Relaxed structures: P63/mcm Mn5Ge3(10-10) on Pnma Ni2Si(001)

1 cell of Mn5Ge3(10-10) on 2 of Ni2Si(001), with [0001] along [100]; the film is strained by +3.2% and −1.4% in the plane and −1.0% along its normal. The learned potential PET-MAD placed the film on the substrate, for up to three pairs of terminations. DFT then relaxed up to 6 Å on each side of the interface, with the rest of the substrate held and the rest of the film rigid, and the same atoms of each slab alone.

The interface (12 Ge, 20 Mn, 32 Ni and 16 Si atoms), relaxed in r2SCAN+rVV10:
80
Lattice="0 4.9128 0 -7.396 0 0 0 0 40.32" pbc="T T F"
Ni -6.473 4.707 7.414
Ni -2.775 4.707 7.414
Si -4.623 0.964 7.898
Si -0.926 0.964 7.898
Ni -4.625 3.278 8.277
Ni -0.927 3.278 8.277
Ni -6.473 1.688 9.071
Ni -2.775 1.688 9.071
Si -6.472 3.917 9.497
Si -2.774 3.917 9.497
Ni -4.625 0.258 10.186
Ni -0.927 0.258 10.186
Ni -4.624 2.707 10.738
Ni -0.926 2.707 10.738
Si -6.472 1.476 11.377
Si -2.774 1.476 11.377
Ni -6.473 4.104 11.77
Ni -2.775 4.104 11.77
Ni -4.622 0.84 12.603
Ni -0.924 0.84 12.603
Si -4.622 3.483 12.983
Si -0.924 3.483 12.983
Ni -6.471 2.246 13.63
Ni -2.773 2.246 13.63
Ni -6.471 4.702 14.238
Ni -2.773 4.702 14.238
Si -4.622 1.026 14.884
Si -0.924 1.026 14.884
Ni -4.63 3.296 15.263
Ni -0.92 3.308 15.252
Ni -6.478 1.611 16.118
Ni -2.77 1.625 16.084
Si -6.474 3.88 16.503
Si -2.781 3.888 16.482
Ni -4.627 0.209 17.101
Ni -0.93 0.205 17.165
Ni -0.943 2.651 17.666
Ni -4.645 2.68 17.755
Si -2.759 1.386 18.331
Si -6.534 1.45 18.43
Ni -6.524 4.073 18.817
Ni -2.788 4.086 18.785
Ni -4.668 0.828 19.502
Ni -0.925 0.784 19.802
Si -0.991 3.24 19.865
Si -4.669 3.553 20.03
Ni -2.939 2.209 20.471
Ni -6.432 2.304 20.739
Mn -2.551 4.57 21.573
Ge -4.554 1.121 21.814
Ge -7.3 4.38 21.796
Mn -1.292 2.172 22.177
Mn -5.008 3.542 22.754
Mn -6.429 1.224 23.312
Ge -2.827 3.445 24.113
Mn -3.873 0.979 24.241
Ge -1.276 0.995 24.342
Mn -0.143 3.5 24.283
Mn -4.946 3.409 25.654
Mn -6.734 0.965 25.921
Mn -2.163 4.664 26.302
Mn -2.186 2.221 26.355
Ge -4.39 0.96 26.691
Ge -7.305 3.428 26.725
Ge -0.717 0.985 28.023
Ge -3.637 3.441 28.023
Mn -5.875 2.213 28.401
Mn -5.875 4.669 28.401
Mn -3.069 0.985 28.966
Mn -1.284 3.441 28.966
Ge -5.097 0.985 30.448
Mn -0.392 0.985 30.448
Ge -6.653 3.441 30.448
Mn -3.962 3.441 30.448
Mn -3.069 0.985 31.931
Mn -1.284 3.441 31.931
Mn -5.875 2.213 32.496
Mn -5.875 4.669 32.496
Ge -0.717 0.985 32.874
Ge -3.637 3.441 32.874

The strained slab of P63/mcm Mn5Ge3(10-10) alone (12 Ge and 20 Mn atoms), relaxed in r2SCAN+rVV10:
32
Lattice="0 4.9128 0 -7.396 0 0 0 0 24" pbc="T T F"
Ge -4.036 1.429 6.311
Ge -7.084 3.885 6.308
Mn -1.859 0.201 6.792
Mn -1.859 2.656 6.793
Mn -6.396 1.428 7.341
Mn -4.738 3.885 7.368
Mn -3.77 1.429 8.891
Ge -1.029 1.429 8.888
Mn -7.341 3.885 8.895
Ge -2.685 3.885 8.888
Mn -6.407 1.429 10.381
Mn -4.688 3.885 10.396
Mn -1.85 0.2 10.96
Mn -1.85 2.657 10.96
Ge -4.088 1.429 11.337
Ge -7.008 3.885 11.337
Ge -0.388 1.429 12.646
Ge -3.308 3.885 12.646
Mn -5.546 0.2 13.024
Mn -5.546 2.657 13.024
Mn -2.741 1.429 13.589
Mn -0.956 3.885 13.589
Ge -4.768 1.429 15.071
Mn -0.063 1.429 15.071
Ge -6.324 3.885 15.071
Mn -3.633 3.885 15.071
Mn -2.741 1.429 16.554
Mn -0.956 3.885 16.554
Mn -5.546 0.2 17.119
Mn -5.546 2.657 17.119
Ge -0.388 1.429 17.497
Ge -3.308 3.885 17.497

The interface (12 Ge, 20 Mn, 32 Ni and 16 Si atoms), relaxed in r2SCAN+rVV10:
80
Lattice="0 4.9128 0 -7.396 0 0 0 0 38.4" pbc="T T F"
Ni -6.471 1.605 6.561
Ni -2.773 1.605 6.561
Si -6.471 3.96 6.77
Si -2.773 3.96 6.77
Ni -4.624 0.251 7.499
Ni -0.926 0.251 7.499
Ni -4.623 2.745 7.863
Ni -0.925 2.745 7.863
Si -6.47 1.534 8.729
Si -2.772 1.534 8.729
Ni -6.472 4.099 9.069
Ni -2.774 4.099 9.069
Ni -4.621 0.856 9.901
Ni -0.923 0.856 9.901
Si -4.621 3.449 10.232
Si -0.923 3.449 10.232
Ni -6.471 2.253 10.954
Ni -2.773 2.253 10.954
Ni -6.471 4.702 11.516
Ni -2.773 4.702 11.516
Si -4.622 1.026 12.163
Si -0.924 1.026 12.163
Ni -4.622 3.296 12.543
Ni -0.924 3.296 12.543
Ni -6.471 1.616 13.38
Ni -2.773 1.616 13.38
Si -6.471 3.886 13.76
Si -2.773 3.886 13.76
Ni -4.631 0.208 14.401
Ni -0.915 0.207 14.402
Ni -4.636 2.67 15.023
Ni -0.913 2.667 15.028
Si -2.768 1.375 15.62
Si -6.477 1.46 15.685
Ni -2.77 4.045 16.008
Ni -6.47 4.072 16.116
Ni -4.655 0.833 16.855
Ni -0.886 0.805 16.881
Si -4.649 3.449 17.289
Si -0.894 3.45 17.299
Ni -2.737 2.192 17.75
Ni -6.463 2.161 18.094
Ni -2.85 4.761 18.334
Ni -6.623 4.558 18.968
Si -4.704 0.834 19.144
Si -1.064 1.06 19.166
Ni -4.215 3.044 19.475
Ni -1.407 3.328 19.528
Ge -2.92 4.815 20.806
Ge -7.182 2.63 20.878
Mn -5.091 1.476 21.373
Mn -5.21 3.954 21.386
Mn -0.497 0.156 21.662
Mn -2.311 2.473 21.835
Mn -3.208 0.21 23.274
Mn -7.069 2.673 23.338
Ge -5.992 0.25 23.372
Ge -4.325 2.687 23.376
Mn -0.626 0.232 24.814
Mn -2.325 2.686 24.836
Mn -5.183 1.459 25.421
Mn -5.177 3.913 25.409
Ge -2.945 0.229 25.751
Ge -0.016 2.691 25.774
Ge -6.64 0.228 27.071
Ge -3.72 2.684 27.071
Mn -1.482 1.456 27.449
Mn -1.482 3.913 27.449
Mn -4.287 0.228 28.014
Mn -6.072 2.684 28.014
Mn -6.965 0.228 29.497
Ge -2.26 0.228 29.497
Mn -3.395 2.684 29.497
Ge -0.704 2.684 29.497
Mn -4.287 0.228 30.979
Mn -6.072 2.684 30.979
Mn -1.482 1.456 31.544
Mn -1.482 3.913 31.544
Ge -6.64 0.228 31.922
Ge -3.72 2.684 31.922

The interface (12 Ge, 20 Mn, 32 Ni and 16 Si atoms), relaxed in r2SCAN+rVV10:
80
Lattice="0 4.9128 0 -7.396 0 0 0 0 40.32" pbc="T T F"
Ni -4.622 0.114 7.444
Ni -0.924 0.114 7.444
Ni -4.623 2.608 7.903
Ni -0.925 2.608 7.903
Si -6.472 1.34 8.218
Si -2.774 1.34 8.218
Ni -6.471 4.005 8.763
Ni -2.774 4.005 8.763
Ni -4.623 0.775 9.697
Ni -0.925 0.775 9.697
Si -4.622 3.423 10.009
Si -0.923 3.423 10.009
Ni -6.471 2.183 10.66
Ni -2.773 2.183 10.66
Ni -6.473 4.636 11.248
Ni -2.775 4.636 11.248
Si -4.622 0.968 11.926
Si -0.924 0.968 11.926
Ni -4.623 3.257 12.29
Ni -0.925 3.257 12.29
Ni -6.471 1.616 13.12
Ni -2.773 1.616 13.12
Si -6.471 3.886 13.5
Si -2.773 3.886 13.5
Ni -4.622 0.21 14.147
Ni -0.924 0.21 14.147
Ni -4.622 2.667 14.754
Ni -0.924 2.667 14.754
Si -6.479 1.433 15.414
Si -2.767 1.438 15.427
Ni -6.48 4.066 15.754
Ni -2.768 4.083 15.784
Ni -4.632 0.861 16.621
Ni -0.917 0.885 16.659
Si -4.636 3.488 16.974
Si -0.917 3.481 17.01
Ni -2.793 2.296 17.666
Ni -6.458 2.195 17.764
Ni -6.507 4.641 18.14
Ni -2.734 4.758 18.222
Si -4.667 0.947 18.918
Si -0.835 0.958 19.048
Ni -4.623 3.334 19.263
Ni -0.922 3.278 19.334
Ni -2.805 1.645 20.114
Si -6.423 2.516 20.261
Si -2.82 4.08 20.376
Ni -6.239 0.176 20.502
Ge -4.529 1.331 21.809
Ge -0.291 3.917 21.911
Mn -2.418 2.721 22.343
Mn -2.377 0.274 22.408
Mn -5.188 3.853 22.741
Mn -6.96 1.446 22.775
Mn -4.318 1.489 24.294
Ge -1.558 1.502 24.373
Ge -3.217 3.939 24.37
Mn -0.481 3.947 24.359
Mn -6.94 1.495 25.833
Mn -5.232 3.95 25.827
Mn -2.382 0.26 26.422
Mn -2.385 2.721 26.418
Ge -4.618 1.494 26.761
Ge -0.148 3.948 26.785
Ge -0.925 1.493 28.077
Ge -3.845 3.949 28.077
Mn -6.083 0.265 28.455
Mn -6.083 2.721 28.455
Mn -3.277 1.493 29.02
Mn -1.492 3.949 29.02
Ge -5.305 1.493 30.502
Mn -0.6 1.493 30.502
Ge -6.861 3.949 30.502
Mn -4.17 3.949 30.502
Mn -3.277 1.493 31.985
Mn -1.492 3.949 31.985
Mn -6.083 0.265 32.55
Mn -6.083 2.721 32.55
Ge -0.925 1.493 32.928
Ge -3.845 3.949 32.928
